Relaxed structures: P4/mmm MnAl(201) on F-43m ZnS(110)

2 cells of MnAl(201) on 2 of ZnS(110), with [010] along [001]; the film is strained by +0.3% and −3.8% in the plane and +1.9% along its normal. The learned potential PET-MAD placed the film on the substrate, for up to three pairs of terminations. DFT then relaxed up to 6 Å on each side of the interface, with the rest of the substrate held and the rest of the film rigid, and the same atoms of each slab alone.

The interface (18 Al, 18 Mn, 20 S and 20 Zn atoms), relaxed in r2SCAN+rVV10:
76
Lattice="0 5.3705 0 -7.595 0 0 0 0 44.8" pbc="T T F"
S -3.799 4.121 7.27
S -0.002 4.121 7.27
Zn -5.699 3.067 7.835
Zn -1.902 3.067 7.835
Zn -7.593 5.366 9.21
Zn -3.796 5.366 9.21
S -5.695 1.343 9.311
S -1.898 1.343 9.311
Zn -5.695 2.696 11.218
Zn -1.898 2.696 11.218
S -7.594 4.047 11.168
S -3.796 4.047 11.168
Zn -3.798 0 13.088
Zn 0 0 13.088
S -5.696 1.343 13.088
S -1.899 1.343 13.088
Zn -5.696 2.685 14.987
Zn -1.899 2.685 14.987
S -3.798 4.028 14.987
S 0 4.028 14.987
Zn -3.798 0 16.886
Zn 0 0 16.886
S -5.696 1.343 16.886
S -1.899 1.343 16.886
Zn -5.696 2.685 18.784
Zn -1.899 2.685 18.784
S -3.798 4.028 18.784
S 0 4.028 18.784
Zn -3.862 0.06 20.639
S -1.885 1.276 20.605
Zn -7.548 5.343 20.714
S -5.732 1.393 20.766
Zn -1.845 2.749 22.341
S -3.877 3.933 22.394
S 0.001 4.094 22.683
Zn -5.797 2.619 22.802
S -2.078 1.56 24.293
Zn -3.159 4.734 24.33
S -6.083 1.748 25.056
Zn -0.086 4.54 25.073
Mn -2.094 3.039 26.053
Mn -2.113 0.388 26.246
Al -4.295 1.711 26.604
Al -4.312 4.407 26.673
Mn -6.562 0.398 27.116
Mn -6.537 3.05 27.058
Al -1.002 1.725 28.049
Al -1.011 4.397 28.05
Mn -3.205 0.377 28.648
Mn -3.204 3.058 28.597
Al -5.393 1.721 29.156
Al -5.397 4.405 29.177
Mn -7.473 0.379 29.948
Mn -7.468 3.064 29.932
Al -2.039 1.721 30.574
Al -2.044 4.403 30.579
Mn -4.225 0.38 31.178
Mn -4.223 3.06 31.169
Al -6.343 1.72 31.849
Al -6.343 4.405 31.849
Mn -0.904 0.377 32.51
Mn -0.904 3.062 32.51
Al -3.061 1.72 33.171
Al -3.061 4.405 33.171
Mn -5.217 0.377 33.832
Mn -5.217 3.062 33.832
Al -7.373 1.72 34.493
Al -7.373 4.405 34.493
Mn -1.935 0.377 35.154
Mn -1.935 3.062 35.154
Al -4.091 1.72 35.815
Al -4.091 4.405 35.815
Mn -6.248 0.377 36.476
Mn -6.248 3.062 36.476
Al -0.809 1.72 37.136
Al -0.809 4.405 37.136

The strained slab of P4/mmm MnAl(201) alone (18 Al and 18 Mn atoms), relaxed in r2SCAN+rVV10:
36
Lattice="0 5.3705 0 -7.595 0 0 0 0 25.6" pbc="T T F"
Mn -2.287 0.48 7.313
Mn -2.287 3.165 7.313
Al -4.546 1.825 7.824
Al -4.546 4.51 7.824
Mn -6.818 0.484 8.37
Mn -6.818 3.169 8.37
Al -1.276 1.825 9.303
Al -1.276 4.51 9.303
Mn -3.436 0.483 9.932
Mn -3.436 3.168 9.932
Al -5.618 1.825 10.429
Al -5.618 4.51 10.429
Mn -0.134 0.482 11.197
Mn -0.134 3.168 11.197
Al -2.291 1.825 11.864
Al -2.291 4.51 11.864
Mn -4.478 0.483 12.461
Mn -4.478 3.168 12.461
Al -6.596 1.825 13.131
Al -6.596 4.51 13.131
Mn -1.157 0.483 13.791
Mn -1.157 3.168 13.791
Al -3.313 1.825 14.452
Al -3.313 4.51 14.452
Mn -5.47 0.483 15.113
Mn -5.47 3.168 15.113
Al -0.032 1.825 15.774
Al -0.032 4.51 15.774
Mn -2.188 0.483 16.435
Mn -2.188 3.168 16.435
Al -4.345 1.825 17.096
Al -4.345 4.51 17.096
Mn -6.501 0.483 17.757
Mn -6.501 3.168 17.757
Al -1.062 1.825 18.418
Al -1.062 4.51 18.418

The interface (18 Al, 18 Mn, 20 S and 20 Zn atoms), relaxed in r2SCAN+rVV10:
76
Lattice="0 5.3705 0 -7.595 0 0 0 0 43.2" pbc="T T F"
S -3.799 4.121 6.625
S -0.002 4.121 6.625
Zn -5.699 3.067 7.191
Zn -1.902 3.067 7.191
Zn -7.593 5.366 8.566
Zn -3.796 5.366 8.566
S -5.695 1.343 8.667
S -1.898 1.343 8.667
S -7.594 4.047 10.524
S -3.796 4.047 10.524
Zn -5.695 2.696 10.573
Zn -1.898 2.696 10.573
Zn -3.798 0 12.444
Zn 0 0 12.444
S -5.696 1.343 12.444
S -1.899 1.343 12.444
Zn -5.696 2.685 14.343
Zn -1.899 2.685 14.343
S -3.798 4.028 14.343
S 0 4.028 14.343
Zn -3.798 0 16.241
Zn 0 0 16.241
S -5.696 1.343 16.241
S -1.899 1.343 16.241
Zn -5.696 2.685 18.14
Zn -1.899 2.685 18.14
S -3.798 4.028 18.14
S 0 4.028 18.14
Zn -3.773 0.033 20.013
S -5.7 1.327 20.035
S -1.873 1.358 20.035
Zn -0.001 5.349 20.074
S -3.799 3.989 21.849
Zn -5.719 2.703 21.883
Zn -1.845 2.729 21.93
S -7.558 4.076 22.036
S -1.842 1.197 23.654
Zn -3.922 5.271 23.738
S -5.678 1.496 23.91
Zn -7.435 5.198 24.17
Al -2.756 1.609 25.721
Mn -5.376 2.894 25.946
Al -3.05 4.251 25.855
Mn -5.359 0.229 26.122
Al -0.071 4.282 26.674
Al -0.043 1.579 26.91
Mn -2.073 0.249 27.724
Mn -2.044 2.937 27.705
Al -4.239 1.594 28.149
Al -4.257 4.277 28.193
Mn -6.416 0.252 28.771
Mn -6.414 2.945 28.752
Al -0.912 1.599 29.556
Al -0.908 4.284 29.551
Mn -3.103 0.258 30.19
Mn -3.1 2.941 30.172
Al -5.269 1.601 30.77
Al -5.269 4.285 30.78
Mn -7.381 0.26 31.465
Mn -7.381 2.945 31.465
Al -1.943 1.603 32.126
Al -1.943 4.288 32.126
Mn -4.099 0.26 32.787
Mn -4.099 2.945 32.787
Al -6.256 1.603 33.448
Al -6.256 4.288 33.448
Mn -0.817 0.26 34.109
Mn -0.817 2.945 34.109
Al -2.974 1.603 34.77
Al -2.974 4.288 34.77
Mn -5.13 0.26 35.431
Mn -5.13 2.945 35.431
Al -7.287 1.603 36.092
Al -7.287 4.288 36.092
Mn -1.848 0.26 36.753
Mn -1.848 2.945 36.753

The strained slab of P4/mmm MnAl(201) alone (18 Al and 18 Mn atoms), relaxed in r2SCAN+rVV10:
36
Lattice="0 5.3705 0 -7.595 0 0 0 0 25.6" pbc="T T F"
Al -2.831 1.889 7.332
Al -2.831 4.574 7.332
Mn -5.022 0.546 7.94
Mn -5.022 3.232 7.94
Al -7.269 1.889 8.445
Al -7.269 4.574 8.445
Mn -1.745 0.546 9.241
Mn -1.745 3.232 9.241
Al -3.869 1.889 9.916
Al -3.869 4.574 9.916
Mn -6.061 0.546 10.53
Mn -6.061 3.232 10.53
Al -0.614 1.889 11.169
Al -0.614 4.574 11.169
Mn -2.755 0.546 11.871
Mn -2.755 3.232 11.871
Al -4.913 1.889 12.483
Al -4.913 4.574 12.483
Mn -7.047 0.546 13.131
Mn -7.047 3.232 13.131
Al -1.608 1.889 13.791
Al -1.608 4.574 13.791
Mn -3.764 0.546 14.452
Mn -3.764 3.232 14.452
Al -5.921 1.889 15.113
Al -5.921 4.574 15.113
Mn -0.483 0.546 15.774
Mn -0.483 3.232 15.774
Al -2.639 1.889 16.435
Al -2.639 4.574 16.435
Mn -4.795 0.546 17.096
Mn -4.795 3.232 17.096
Al -6.952 1.889 17.757
Al -6.952 4.574 17.757
Mn -1.513 0.546 18.418
Mn -1.513 3.232 18.418
